Relaxed point defects in Cu2BeGeS4 (I-4)

Each is one defect in a periodic cell, named by the atoms that it adds and removes. Nearby atoms may have rearranged, and its site needn't be the most stable one. Unless it was free, the lattice is the bulk crystal's, which may come from another functional.

S in place of one Be atom (Be5Cu12Ge6S25, charge -4), loosely relaxed in r2SCAN+rVV10:
48
Lattice="2.5952 -7.7856 -5.0323 2.5952 7.7856 -5.0323 7.7856 -2.5952 5.0323" pbc="T T T"
Cu 5.195 -2.532 -7.592
Ge 7.8 -0.179 -7.54
S 4.098 -4.075 -6.326
S 6.467 -1.27 -6.234
S 4.067 0.473 -5.916
Cu 2.874 -2.471 -5.252
Be 5.232 -5.29 -5.03
Cu 7.752 -2.555 -4.98
Be 5.246 5.101 -5.046
Cu 2.622 7.655 -5.009
Cu 7.853 2.471 -4.869
S 9.171 -1.228 -3.854
S 4.013 -6.529 -3.833
S 6.391 -4.006 -3.819
S 11.486 -3.962 -3.819
S 4.09 -1.318 -3.767
S 6.355 1.182 -3.814
S 4.051 3.952 -3.746
Cu 2.725 -4.974 -2.835
Cu 7.834 4.97 -2.556
Cu 2.652 -0.144 -2.473
Cu 7.761 0.01 -2.504
Ge 5.272 2.537 -2.505
Cu 7.66 -5.232 -2.433
Ge 5.164 -2.674 -2.443
Ge 10.406 -2.522 -2.43
Ge 10.516 2.114 -2.446
S 11.218 -0.026 -1.628
S 9.051 -9.18 -1.253
S 8.992 -3.851 -1.262
S 6.51 -6.704 -1.189
S 1.405 -1.502 -1.163
S 6.627 -1.485 -1.173
S 3.895 1.306 -1.178
S 3.913 -3.963 -1.136
S 6.46 3.854 -1.12
S 8.615 1.47 -0.989
Be 7.892 -7.866 -0.092
Be 7.811 -2.732 0.045
Cu 5.266 -0.092 -0.004
Be 7.55 2.634 0.153
Cu 10.071 0.353 0.291
S 9.201 -6.504 0.649
S 3.903 -1.469 1.176
S 9.061 -1.444 1.231
S 6.722 -4.013 1.274
S 6.468 1.274 1.367
Ge 7.82 -0.102 2.536

S in place of one Be atom (Be5Cu12Ge6S25, charge +1, atomic moments summing to 0.8 μB), relaxed in r2SCAN+rVV10:
48
Lattice="2.5952 -7.7856 -5.0323 2.5952 7.7856 -5.0323 7.7856 -2.5952 5.0323" pbc="T T T"
Cu 5.239 -2.53 -7.57
Cu 5.224 2.514 -7.522
S 6.708 -1.255 -6.443
S 3.943 -3.964 -6.278
S 3.942 1.195 -6.212
S 4.357 -0.951 -5.368
Be 5.187 -5.147 -5.064
Cu 7.865 -2.604 -5.11
Cu 2.638 2.563 -5.024
Cu 7.792 2.463 -4.95
S 4.038 -6.425 -3.873
S 6.361 -3.832 -3.907
S 9.115 -1.212 -3.858
S 6.292 1.191 -3.882
S 11.579 -3.906 -3.834
S 4.002 3.949 -3.843
S 3.573 -1.317 -3.484
Ge 5.368 -7.777 -2.654
Cu 7.716 -5.094 -2.582
Ge 10.304 -2.566 -2.555
Cu 7.726 0.079 -2.577
Ge 5.269 2.592 -2.56
Ge 10.387 2.555 -2.488
Ge 5.202 -2.62 -2.43
Cu 2.4 0.188 -2.309
S 9.017 -9.011 -1.228
S 6.603 -6.543 -1.246
S 3.877 -3.89 -1.152
S 8.963 -3.801 -1.219
S 6.59 -1.361 -1.218
S 9.03 1.331 -1.185
S 3.871 1.458 -1.184
S 6.61 3.823 -1.231
S 1.315 -1.415 -1.129
Cu 5.281 0.061 -0.07
Cu 10.367 -10.344 0.017
Be 7.768 -7.808 -0.044
Cu 10.289 -5.282 -0.005
Be 2.63 -2.629 -0.004
Be 7.766 -2.602 0.002
Be 7.81 2.607 -0.016
S 3.945 -1.36 1.053
S 8.989 -6.65 1.247
S 6.606 -3.9 1.191
S 8.948 -1.318 1.199
S 6.553 1.431 1.191
Cu 5.227 -2.612 2.44
Ge 7.729 0.043 2.496

S in place of one Be atom (Be5Cu12Ge6S25, charge -1, atomic moments summing to 0.8 μB), loosely relaxed in r2SCAN+rVV10:
48
Lattice="2.5952 -7.7856 -5.0323 2.5952 7.7856 -5.0323 7.7856 -2.5952 5.0323" pbc="T T T"
Cu 5.213 -2.637 -7.575
Ge 7.78 -0.112 -7.532
S 3.669 1.984 -6.653
S 6.476 -1.321 -6.27
S 3.975 -4.011 -6.238
S 4.154 0.212 -5.705
Be 5.214 -5.254 -5.048
Cu 2.623 -2.663 -4.996
Cu 7.742 -2.663 -5.028
Be 10.307 -0.089 -5.036
Be 5.232 5.14 -5.021
Cu 2.6 7.748 -5.024
Cu 7.811 2.473 -4.899
S 9.122 -1.36 -3.864
S 4 -6.49 -3.841
S 6.41 -4.042 -3.819
S 11.595 -3.975 -3.837
S 6.375 1.151 -3.816
S 4.049 3.924 -3.796
S 3.967 -1.435 -3.688
Cu 2.798 -4.927 -2.745
Cu 7.811 -0.036 -2.57
Cu 7.777 -5.271 -2.501
Ge 5.229 -2.695 -2.452
Cu 2.623 -0.072 -2.492
Ge 5.281 2.515 -2.528
Ge 10.351 2.599 -2.502
Cu 7.774 5.173 -2.511
Ge 10.438 -2.628 -2.426
S 9.035 -9.036 -1.194
S 6.522 -6.641 -1.198
S 8.998 -3.897 -1.192
S 1.361 -1.44 -1.173
S 6.613 -1.435 -1.202
S 3.865 1.345 -1.209
S 8.916 1.437 -1.215
S 6.529 3.818 -1.184
S 3.918 -3.893 -1.094
Be 7.819 -2.65 -0.011
Cu 5.26 -0.031 -0.034
Be 7.746 2.635 0.011
Cu 10.249 0.214 0.113
S 8.905 -6.507 1.101
S 3.858 -1.361 1.149
S 6.571 -3.834 1.21
S 9.046 -1.394 1.202
S 6.595 1.319 1.209
Ge 7.81 -0.044 2.521

S in place of one Be atom (Be5Cu12Ge6S25, charge -3, atomic moments summing to 0.7 μB), loosely relaxed in r2SCAN+rVV10:
48
Lattice="2.5952 -7.7856 -5.0323 2.5952 7.7856 -5.0323 7.7856 -2.5952 5.0323" pbc="T T T"
Cu 5.227 -2.566 -7.567
Ge 7.786 -0.169 -7.53
S 3.608 2.519 -6.79
S 4.072 -4.069 -6.307
S 6.404 -1.21 -6.229
S 3.85 0.59 -5.847
Cu 2.855 -2.481 -5.208
Be 5.245 -5.283 -5.041
Cu 7.729 -2.523 -5.013
Be 5.254 5.099 -5.041
Cu 2.619 7.651 -4.994
Cu 7.855 2.47 -4.874
S 4.035 -6.532 -3.858
S 6.408 -4 -3.835
S 11.512 -3.979 -3.801
S 4.071 -1.309 -3.754
S 9.167 -1.245 -3.833
S 6.355 1.18 -3.827
S 4.051 3.929 -3.762
Cu 2.86 -4.893 -2.905
Cu 7.653 -5.276 -2.471
Ge 5.204 -2.654 -2.471
Cu 2.636 -0.142 -2.45
Cu 7.764 0.009 -2.511
Ge 5.282 2.525 -2.503
Cu 7.807 5.016 -2.516
Ge 10.318 -2.626 -2.446
Ge 10.477 2.207 -2.445
S 9.055 -9.159 -1.218
S 6.51 -6.709 -1.181
S 8.941 -3.917 -1.239
S 6.632 -1.477 -1.172
S 3.896 1.308 -1.184
S 3.963 -3.918 -1.142
S 1.39 -1.509 -1.149
S 6.466 3.841 -1.108
S 8.713 1.418 -1.009
Be 7.87 -7.873 -0.063
Cu 5.256 -0.098 -0.004
Be 7.79 -2.736 0.058
Be 7.604 2.613 0.119
Cu 10.177 0.237 0.231
S 9.153 -6.47 0.708
S 3.884 -1.457 1.19
S 9.036 -1.458 1.249
S 6.675 -3.985 1.301
S 6.496 1.27 1.327
Ge 7.807 -0.101 2.545

S in place of one Ge atom (Be6Cu12Ge5S25, charge +1, atomic moments summing to 0.8 μB), loosely relaxed in r2SCAN+rVV10:
48
Lattice="2.5952 -7.7856 -5.0323 2.5952 7.7856 -5.0323 7.7856 -2.5952 5.0323" pbc="T T T"
Cu 5.207 -2.608 -7.577
Ge 7.784 0.003 -7.544
Cu 5.192 2.586 -7.549
S 3.958 -3.976 -6.228
S 6.43 -1.217 -6.221
S 3.95 1.214 -6.239
Cu 7.824 -2.621 -5.05
Be 5.193 -5.192 -5.036
Cu 2.605 -2.6 -5.021
Cu 12.966 -2.578 -5.015
Be 5.158 -0.016 -5.04
Cu 7.775 2.581 -5.008
S 3.889 4.019 -3.945
S 3.98 -6.437 -3.838
S 6.408 -3.958 -3.836
S 11.6 -3.939 -3.836
S 3.972 -1.243 -3.821
S 9.169 -1.249 -3.84
S 6.423 1.245 -3.821
Cu 7.79 -5.198 -2.521
Ge 5.197 -2.605 -2.52
Ge 10.374 -2.61 -2.509
Cu 2.607 0.03 -2.491
Cu 7.784 0.001 -2.529
S 5.238 2.553 -2.533
Cu 7.774 5.166 -2.494
S 9.021 -9.002 -1.208
S 6.538 -6.559 -1.194
S 3.832 -3.81 -1.205
S 9.028 -3.828 -1.197
S 6.546 -1.383 -1.202
S 1.34 -1.349 -1.214
S 9.019 1.383 -1.222
S 6.594 3.836 -1.158
S 3.825 1.298 -1.139
Be 7.785 -7.782 -0.011
Be 2.582 -2.574 -0.041
Be 7.791 -2.603 -0.015
Cu 5.179 -0.02 0.024
Cu 10.374 0.024 -0.024
Be 7.801 2.574 0.015
S 9.004 -6.55 1.193
S 6.578 -3.84 1.194
S 3.796 -1.372 1.213
S 8.999 -1.355 1.189
S 6.582 1.344 1.208
Ge 7.8 -5.189 2.502
Ge 7.799 -0.007 2.519

Cu in place of one S atom (Be6Cu13Ge6S23, charge +1), loosely relaxed in r2SCAN+rVV10:
48
Lattice="2.5952 -7.7856 -5.0323 2.5952 7.7856 -5.0323 7.7856 -2.5952 5.0323" pbc="T T T"
Cu 5.208 -2.621 -7.563
Cu 5.191 2.585 -7.546
S 3.945 -3.954 -6.216
S 6.446 -1.199 -6.195
S 3.902 1.235 -6.237
Be 4.973 -0.173 -5.211
Be 5.22 -5.192 -5.091
Cu 7.776 -2.647 -5.054
Cu 12.959 -2.584 -5.014
Be 10.389 -0.014 -5.008
Cu 2.603 2.642 -4.988
Be 5.167 5.193 -5.007
Cu 6.71 1.052 -4.087
S 3.974 -6.408 -3.857
S 9.133 -1.268 -3.866
S 6.405 -3.965 -3.835
S 11.593 -3.949 -3.821
S 3.931 -1.235 -3.816
S 4.033 3.926 -3.798
Ge 5.374 2.422 -2.678
Ge 5.164 -7.773 -2.556
Cu 7.731 -5.207 -2.464
Ge 5.192 -2.6 -2.542
Ge 10.348 -2.624 -2.514
Cu 2.578 0.044 -2.493
Cu 7.745 5.208 -2.453
Cu 8.007 -0.16 -2.317
S 3.878 1.412 -1.265
S 9.014 -8.985 -1.182
S 3.819 -3.804 -1.198
S 8.987 -3.799 -1.172
S 1.359 -1.359 -1.181
S 6.502 -1.345 -1.194
S 9.018 1.418 -1.176
S 6.513 3.78 -1.222
S 6.499 -6.607 -1.139
Cu 5.435 -4.956 -0.19
Cu 10.338 -5.199 0.008
Be 7.778 -2.545 0.016
Cu 5.146 0.035 0
Be 7.735 2.625 0.012
S 8.978 -6.545 1.224
S 3.806 -1.339 1.21
S 8.985 -1.318 1.217
S 6.531 1.367 1.224
S 6.583 -3.764 1.265
Ge 7.802 -5.167 2.541
Ge 7.768 0.03 2.535

Cu in place of one S atom (Be6Cu13Ge6S23, charge -1), relaxed in r2SCAN+rVV10:
48
Lattice="2.5952 -7.7856 -5.0323 2.5952 7.7856 -5.0323 7.7856 -2.5952 5.0323" pbc="T T T"
Cu 5.174 -2.596 -7.54
S 6.434 -1.194 -6.252
S 3.924 1.217 -6.257
S 3.954 -3.976 -6.229
Be 5.237 0.074 -5.155
Be 5.242 -5.219 -5.1
Cu 7.79 -2.662 -5.12
Cu 7.691 2.587 -5.102
Cu 12.938 -2.562 -5.026
Cu 2.64 -2.549 -5.017
Be 10.314 0.024 -5.04
Be 5.074 5.252 -5.041
Cu 2.668 2.625 -4.949
Cu 5.243 2.284 -4.502
S 3.981 -6.408 -3.863
S 6.405 -3.961 -3.863
S 4.063 -1.153 -3.867
S 9.006 -1.168 -3.879
S 11.594 -3.913 -3.798
S 4.013 4.036 -3.815
Ge 5.177 -7.789 -2.554
Ge 5.194 -2.592 -2.558
Ge 10.275 -2.542 -2.567
Cu 2.621 0.038 -2.566
Cu 2.576 -5.18 -2.544
Cu 7.768 -5.209 -2.538
Ge 10.373 2.609 -2.503
Cu 7.754 5.166 -2.49
Cu 7.776 0.035 -2.344
Ge 5.969 1.719 -2.35
S 1.333 -1.291 -1.261
S 3.867 1.396 -1.272
S 8.972 -8.981 -1.198
S 6.492 -6.549 -1.208
S 3.775 -3.755 -1.228
S 8.998 -3.83 -1.201
S 6.521 -1.444 -1.154
S 6.563 3.72 -1.213
S 9.08 1.397 -1.137
Be 7.75 -2.661 0.016
Cu 5.153 0.028 -0.001
Be 7.828 2.676 0.02
S 8.977 -6.517 1.175
S 6.502 -3.892 1.199
S 3.801 -1.358 1.196
S 8.961 -1.355 1.184
S 6.591 1.359 1.191
Ge 7.771 0.004 2.526

Cu in place of one S atom (Be6Cu13Ge6S23, charge -3), relaxed in r2SCAN+rVV10:
48
Lattice="2.5952 -7.7856 -5.0323 2.5952 7.7856 -5.0323 7.7856 -2.5952 5.0323" pbc="T T T"
Cu 5.192 -2.797 -7.53
S 6.432 -1.29 -6.364
S 3.905 -4.01 -6.165
S 4.003 1.263 -6.216
Be 5.062 -0.183 -5.335
Be 5.226 -5.173 -4.98
Cu 7.844 -2.507 -4.99
Be 10.24 0.071 -5.046
Cu 2.645 7.702 -5.033
Cu 8.003 2.39 -4.871
Be 5.219 4.954 -4.915
Cu 5.621 1.914 -4.604
S 3.899 -1.099 -4.034
S 11.743 -4.124 -3.857
S 6.353 -3.832 -3.882
S 8.725 -0.735 -3.923
S 3.975 -6.439 -3.839
S 4.097 3.745 -3.651
Cu 7.215 0.696 -3.011
Ge 10.265 -2.452 -2.766
Ge 5.206 -7.808 -2.557
Cu 7.791 -5.012 -2.617
Cu 2.614 -5.163 -2.537
Cu 2.616 0.009 -2.519
Cu 7.815 5.128 -2.465
Ge 5.024 -2.472 -2.424
Ge 5.497 2.239 -2.294
S 6.621 -6.514 -1.377
S 6.673 -1.163 -1.289
S 8.992 1.345 -1.289
S 9 -3.736 -1.216
S 1.488 -1.491 -1.168
S 8.994 -9.025 -1.111
S 3.78 1.324 -1.08
S 6.59 3.832 -1.054
S 3.859 -4.153 -0.896
Be 7.787 -2.487 -0.102
Cu 10.315 -5.169 -0.037
Be 7.901 2.58 0.017
Cu 5.222 -0.067 0.061
Cu 10.353 0.026 0.05
S 8.995 -6.546 1.184
S 6.635 -3.815 1.217
S 3.831 -1.438 1.219
S 6.592 1.375 1.229
S 8.975 -1.344 1.253
Ge 7.832 -5.192 2.55
Ge 7.739 -0.008 2.563

Cu in place of one S atom (Be6Cu13Ge6S23, charge -2, atomic moments summing to 0.7 μB), loosely relaxed in r2SCAN+rVV10:
48
Lattice="2.5952 -7.7856 -5.0323 2.5952 7.7856 -5.0323 7.7856 -2.5952 5.0323" pbc="T T T"
Cu 5.223 -2.843 -7.584
Ge 7.775 -0.019 -7.558
Cu 5.178 2.587 -7.479
S 6.413 -1.328 -6.359
S 3.923 -4.01 -6.175
S 3.991 1.179 -6.153
Be 5.13 -0.215 -5.227
Be 5.184 -5.208 -4.986
Cu 7.843 -2.504 -4.988
Be 10.228 0.069 -5.021
Be 5.207 5.086 -4.958
Cu 2.584 7.736 -5.006
Cu 5.634 1.959 -4.709
S 6.396 -3.896 -3.871
S 3.968 -1.199 -3.859
S 8.729 -0.762 -3.892
S 3.943 -6.439 -3.805
S 11.727 -4.13 -3.839
S 4.159 3.752 -3.754
Cu 7.277 0.813 -3.17
Ge 10.263 -2.491 -2.738
Cu 7.839 -5.085 -2.594
Ge 5.203 -2.555 -2.488
Cu 2.592 0.014 -2.489
Ge 10.391 2.582 -2.478
Cu 7.781 5.165 -2.446
Ge 5.531 2.254 -2.33
S 6.602 -6.518 -1.357
S 6.594 -1.289 -1.251
S 8.949 1.342 -1.301
S 9.014 -3.788 -1.172
S 1.413 -1.445 -1.167
S 8.979 -9.001 -1.107
S 3.902 -3.902 -1.094
S 3.784 1.353 -1.097
S 6.581 3.847 -1.048
Cu 5.374 -5.23 0.01
Cu 10.354 -5.187 0.018
Be 7.784 -2.57 -0.042
Cu 5.2 -0.042 0.041
Cu 10.333 0.035 0.026
Be 7.887 2.59 0.015
S 8.982 -6.56 1.22
S 6.597 -3.805 1.246
S 3.819 -1.396 1.231
S 8.979 -1.351 1.241
S 6.604 1.343 1.207
Ge 7.745 -0.02 2.569

Cu in place of one S atom (Be6Cu13Ge6S23, charge -4, atomic moments summing to 0.7 μB), relaxed in r2SCAN+rVV10:
48
Lattice="2.5952 -7.7856 -5.0323 2.5952 7.7856 -5.0323 7.7856 -2.5952 5.0323" pbc="T T T"
Cu 5.039 -2.824 -7.632
Ge 7.828 -0.023 -7.443
S 6.185 -1.383 -6.349
S 3.854 -4.017 -6.176
S 4.067 1.284 -6.057
Be 4.841 -0.368 -5.305
Cu 7.736 -2.541 -5.118
Be 5.207 -5.182 -4.983
Cu 2.638 7.73 -5.013
Be 5.256 4.938 -4.877
Cu 5.942 1.567 -4.723
S 8.688 -0.777 -4.097
S 3.991 -6.435 -3.856
S 11.614 -4.042 -3.901
S 6.327 -3.838 -3.876
S 3.769 -1.171 -3.894
S 4.035 3.795 -3.663
Cu 7.355 0.666 -2.949
Cu 7.885 -4.906 -2.664
Ge 10.315 -2.303 -2.724
Cu 2.681 -5.226 -2.478
Ge 5.441 2.261 -2.49
Cu 7.775 5.146 -2.486
Cu 2.548 0.031 -2.424
Ge 5.04 -2.512 -2.342
S 6.832 -6.356 -1.322
S 6.746 -1.153 -1.303
S 8.977 1.37 -1.299
S 9.067 -3.666 -1.23
S 6.52 3.808 -1.154
S 8.972 -9.025 -1.122
S 1.478 -1.512 -1.102
S 3.818 1.359 -1.113
S 3.871 -4.235 -0.805
Be 7.849 -2.444 -0.095
Be 7.68 -7.67 -0.026
Cu 10.251 -5.207 -0.023
Cu 5.23 -0.073 0.002
Cu 10.331 0.066 0.038
Be 7.823 2.608 -0.038
Cu 5.579 -5.289 0.164
S 3.854 -1.449 1.155
S 6.57 1.388 1.186
S 9.024 -6.608 1.273
S 6.72 -3.735 1.272
S 8.994 -1.304 1.28
Ge 7.866 -5.185 2.562
Ge 7.692 0.004 2.553

Cu in place of one Ge atom (Be6Cu13Ge5S24, charge -3), relaxed in r2SCAN+rVV10:
48
Lattice="2.5952 -7.7856 -5.0323 2.5952 7.7856 -5.0323 7.7856 -2.5952 5.0323" pbc="T T T"
Cu 5.181 -0.004 -10.044
Cu 5.277 -2.653 -7.571
Ge 7.794 -0.046 -7.54
Cu 5.166 2.608 -7.512
S 3.973 -3.979 -6.22
S 6.457 -1.266 -6.227
S 3.959 1.191 -6.207
Be 5.2 -5.292 -5.056
Cu 2.621 2.631 -5.06
Cu 2.62 -2.585 -5.029
Cu 7.839 -2.632 -5.012
Be 5.293 0.008 -5.008
Cu 7.746 2.571 -5.035
Be 5.087 5.181 -5.008
S 6.379 1.237 -3.875
S 3.998 3.941 -3.888
S 3.949 -6.443 -3.776
S 6.38 -3.958 -3.842
S 11.638 -3.986 -3.794
S 3.985 -1.217 -3.832
S 9.186 -1.22 -3.808
Cu 7.71 0.018 -2.565
Cu 7.8 -5.192 -2.549
Ge 5.181 -2.596 -2.517
Ge 10.424 -2.593 -2.537
Cu 2.605 0.061 -2.505
Cu 5.183 2.595 -2.493
Ge 10.341 2.597 -2.504
Cu 7.763 5.134 -2.474
S 1.335 -1.345 -1.251
S 9.033 -9.002 -1.212
S 6.566 -6.578 -1.219
S 3.816 -3.781 -1.187
S 9.03 -3.802 -1.215
S 6.542 -1.372 -1.195
S 3.806 1.389 -1.168
S 8.986 1.37 -1.226
S 6.568 3.786 -1.158
Be 7.789 -7.791 -0.009
Be 7.777 -2.588 -0.015
Cu 5.149 0.022 0
Be 7.78 2.667 -0.039
S 8.998 -6.53 1.195
S 6.564 -3.842 1.166
S 3.806 -1.384 1.204
S 9.001 -1.338 1.164
S 6.594 1.345 1.176
Ge 7.809 0.015 2.511

Cu in place of one Ge atom (Be6Cu13Ge5S24, charge -2, atomic moments summing to 0.9 μB), relaxed in r2SCAN+rVV10:
48
Lattice="2.5952 -7.7856 -5.0323 2.5952 7.7856 -5.0323 7.7856 -2.5952 5.0323" pbc="T T T"
Cu 5.183 -0.001 -10.043
Cu 5.27 -2.674 -7.576
Ge 7.795 -0.041 -7.542
Cu 5.171 2.601 -7.521
S 3.974 -3.987 -6.214
S 6.452 -1.257 -6.223
S 3.942 1.205 -6.213
Cu 7.756 2.56 -5.057
Be 5.21 -5.292 -5.043
Cu 2.617 -2.594 -5.027
Cu 7.836 -2.624 -5.014
Be 5.257 0.01 -5.019
Be 5.122 5.178 -5.021
S 6.365 1.261 -3.884
S 4.01 3.923 -3.895
S 3.956 -6.446 -3.78
S 6.389 -3.958 -3.841
S 11.641 -3.978 -3.789
S 3.978 -1.221 -3.834
S 9.176 -1.222 -3.808
Cu 7.718 0.05 -2.576
Cu 7.801 -5.193 -2.546
Ge 5.187 -2.591 -2.527
Ge 10.409 -2.598 -2.522
Cu 2.595 0.046 -2.503
Cu 5.188 2.601 -2.495
Ge 10.352 2.601 -2.509
Cu 7.775 5.145 -2.484
S 9.035 -9.001 -1.205
S 6.57 -6.58 -1.22
S 3.83 -3.787 -1.203
S 9.029 -3.809 -1.208
S 1.336 -1.357 -1.23
S 6.543 -1.367 -1.206
S 3.807 1.374 -1.173
S 8.985 1.385 -1.218
S 6.578 3.803 -1.16
Be 7.791 -7.79 -0.006
Be 7.775 -2.59 -0.013
Cu 5.154 0.009 -0.001
Cu 10.381 0.043 -0.018
Be 7.774 2.666 -0.015
S 8.997 -6.534 1.2
S 6.562 -3.846 1.167
S 3.81 -1.382 1.206
S 8.993 -1.344 1.178
S 6.589 1.343 1.179
Ge 7.801 0.015 2.517

Be in place of one S atom (Be7Cu12Ge6S23, charge +2), relaxed in r2SCAN+rVV10:
48
Lattice="2.5952 -7.7856 -5.0323 2.5952 7.7856 -5.0323 7.7856 -2.5952 5.0323" pbc="T T T"
Cu 5.169 -2.66 -7.605
Cu 5.211 2.52 -7.586
S 3.918 -3.979 -6.263
S 6.444 -1.301 -6.304
S 3.922 1.154 -6.292
Be 4.896 -0.406 -5.41
Be 5.194 -5.221 -5.146
Be 10.371 -0.021 -5.056
Cu 7.692 -2.576 -4.962
Be 5.176 5.163 -5.038
Cu 2.687 2.417 -4.911
S 3.984 -6.458 -3.907
S 6.373 -4.008 -3.871
S 9.136 -1.262 -3.886
S 3.973 3.915 -3.874
S 11.573 -3.972 -3.841
S 3.941 -1.247 -3.833
Ge 5.314 2.369 -2.81
Ge 5.165 -7.801 -2.576
Ge 5.17 -2.654 -2.569
Ge 10.306 -2.644 -2.561
Cu 7.69 -5.248 -2.509
Cu 2.575 0.051 -2.535
Be 7.67 2.775 -2.524
Cu 7.734 5.2 -2.451
Cu 7.976 -0.206 -2.342
S 3.879 1.402 -1.306
S 8.897 1.497 -1.315
S 9.016 -9 -1.198
S 6.477 -6.626 -1.167
S 3.801 -3.859 -1.214
S 8.944 -3.841 -1.221
S 1.387 -1.351 -1.189
S 6.457 -1.363 -1.238
S 6.453 3.801 -1.188
Cu 5.284 -5.093 -0.095
Be 7.74 -2.542 -0.107
Cu 10.351 -5.18 -0.029
Cu 5.111 0.014 -0.033
Cu 10.346 5.169 -0.005
Be 7.68 2.64 0.092
S 9.035 -6.59 1.173
S 3.81 -1.377 1.185
S 8.918 -1.387 1.171
S 6.496 1.333 1.194
S 6.537 -3.89 1.276
Ge 7.949 -5.211 2.517
Ge 7.746 0.006 2.496

Be in place of one S atom (Be7Cu12Ge6S23, charge -2), loosely relaxed in r2SCAN+rVV10:
48
Lattice="2.5952 -7.7856 -5.0323 2.5952 7.7856 -5.0323 7.7856 -2.5952 5.0323" pbc="T T T"
Cu 4.921 -2.508 -7.546
Ge 7.794 -0.067 -7.542
Cu 5.11 2.416 -7.437
S 6.408 -1.342 -6.319
S 3.899 -3.991 -6.186
S 4.526 1.397 -5.467
Be 10.353 -0.07 -5.056
Be 5.134 -5.237 -4.996
Cu 7.693 -2.65 -4.984
Cu 2.572 -2.575 -4.967
Cu 7.982 2.408 -4.96
Cu 2.606 2.687 -5.017
Be 5.141 5.143 -4.978
Cu 2.601 7.687 -5.039
Be 5.578 -0.254 -4.826
Be 6.036 1.705 -4.2
S 9.054 -1.202 -3.958
S 11.459 -3.943 -3.936
S 3.929 -6.498 -3.793
S 6.36 -4.009 -3.784
S 4.075 -1.316 -3.744
S 3.825 4.151 -3.747
Cu 7.47 0.35 -3.341
Cu 7.901 -5.142 -2.541
Ge 10.551 -2.279 -2.476
Cu 2.636 0.006 -2.529
Ge 10.39 2.527 -2.514
Ge 5.146 2.679 -2.54
Cu 7.772 5.138 -2.506
Ge 5.225 -2.665 -2.386
S 6.651 -6.611 -1.312
S 6.628 -1.33 -1.289
S 8.945 1.292 -1.347
S 9.054 -9.049 -1.213
S 9.076 -3.773 -1.2
S 1.398 -1.43 -1.247
S 3.799 1.422 -1.166
S 6.494 3.847 -1.147
S 3.899 -3.925 -1.043
Be 7.838 -2.599 -0.061
Cu 5.203 -0.039 -0.068
Be 7.773 2.571 -0.088
S 9.033 -6.645 1.249
S 6.617 -3.847 1.21
S 3.835 -1.378 1.166
S 9.027 -1.346 1.185
S 6.583 1.311 1.153
Ge 7.788 -0.019 2.505

Be in place of one S atom (Be7Cu12Ge6S23, charge -4), loosely relaxed in r2SCAN+rVV10:
48
Lattice="2.5952 -7.7856 -5.0323 2.5952 7.7856 -5.0323 7.7856 -2.5952 5.0323" pbc="T T T"
Cu 4.862 -2.442 -7.488
Cu 5.26 2.604 -7.301
S 6.408 -1.266 -6.337
S 3.866 -3.985 -6.169
S 4.379 1.319 -5.609
S 6.397 3.538 -5.435
Cu 7.791 -2.615 -5.174
Be 5.204 -5.196 -5.001
Cu 2.589 2.675 -5.014
Be 5.503 -0.191 -4.851
Be 5.098 5.006 -4.784
Cu 8.121 2.188 -4.747
Be 5.985 1.781 -4.354
S 6.431 -3.922 -3.959
S 11.473 -3.928 -3.98
S 9.049 -1.154 -4.032
S 4.052 -1.224 -3.874
S 3.963 -6.394 -3.74
S 3.704 4.098 -3.62
Cu 7.326 0.297 -3.264
Cu 7.85 -5.086 -2.645
Cu 2.626 -0.046 -2.552
Ge 5.104 2.536 -2.585
Ge 5.228 -7.788 -2.49
Ge 10.516 -2.263 -2.522
Cu 7.817 5.142 -2.523
Ge 5.032 -2.762 -2.399
S 6.643 -1.259 -1.413
S 8.987 1.293 -1.358
S 6.725 -6.569 -1.318
S 9.032 -3.743 -1.278
S 6.53 3.761 -1.254
S 9.093 -9.058 -1.204
S 1.488 -1.489 -1.165
S 3.747 1.355 -1.142
Be 7.801 -2.519 -0.172
Cu 5.21 -0.083 -0.093
Be 7.795 2.553 -0.123
Be 7.812 -7.822 -0.021
Cu 10.331 -5.094 0.02
Cu 0.104 -0.071 0.026
S 6.588 1.313 1.135
S 6.683 -3.851 1.205
S 3.815 -1.371 1.206
S 9.008 -1.372 1.183
S 9.105 -6.61 1.282
Ge 7.855 -5.226 2.546
Ge 7.8 -0.012 2.488

Be in place of one S atom (Be7Cu12Ge6S23, charge -1, atomic moments summing to 0.7 μB), loosely relaxed in r2SCAN+rVV10:
48
Lattice="2.5952 -7.7856 -5.0323 2.5952 7.7856 -5.0323 7.7856 -2.5952 5.0323" pbc="T T T"
Cu 4.978 -2.532 -7.56
Ge 7.786 -0.051 -7.548
Cu 5.103 2.414 -7.451
S 6.431 -1.347 -6.312
S 3.918 -3.996 -6.191
S 4.492 1.355 -5.506
Be 5.166 -5.24 -5.015
Cu 7.74 -2.672 -5.011
Be 10.323 -0.047 -5.037
Be 5.151 5.15 -4.965
Be 5.471 -0.315 -4.849
Be 6.071 1.717 -4.369
S 11.488 -3.959 -3.929
S 8.969 -1.145 -3.947
S 3.938 -6.488 -3.809
S 6.385 -4.012 -3.8
S 4.038 -1.355 -3.744
S 3.881 4.085 -3.74
Cu 7.407 0.412 -3.185
Cu 7.888 -5.158 -2.522
Ge 10.517 -2.295 -2.503
Cu 2.635 -0.004 -2.523
Ge 10.404 2.539 -2.503
Ge 5.231 2.611 -2.542
Cu 7.775 5.15 -2.495
Ge 5.239 -2.68 -2.406
S 6.613 -6.586 -1.278
S 6.615 -1.324 -1.292
S 8.938 1.301 -1.342
S 9.029 -9.035 -1.191
S 9.076 -3.763 -1.205
S 1.4 -1.428 -1.223
S 3.842 1.399 -1.196
S 6.523 3.821 -1.158
S 3.881 -3.921 -1.05
Be 7.855 -2.575 -0.062
Be 7.786 2.554 -0.059
Cu 5.417 -5.247 0.042
Cu 10.335 -5.197 0.031
Cu 5.206 -0.048 -0.049
Cu 10.353 0.102 0.037
Cu 10.378 5.111 -0.009
S 9.02 -6.639 1.249
S 6.643 -3.807 1.236
S 3.835 -1.372 1.183
S 9.025 -1.347 1.206
S 6.578 1.309 1.171
Ge 7.778 -0.018 2.525
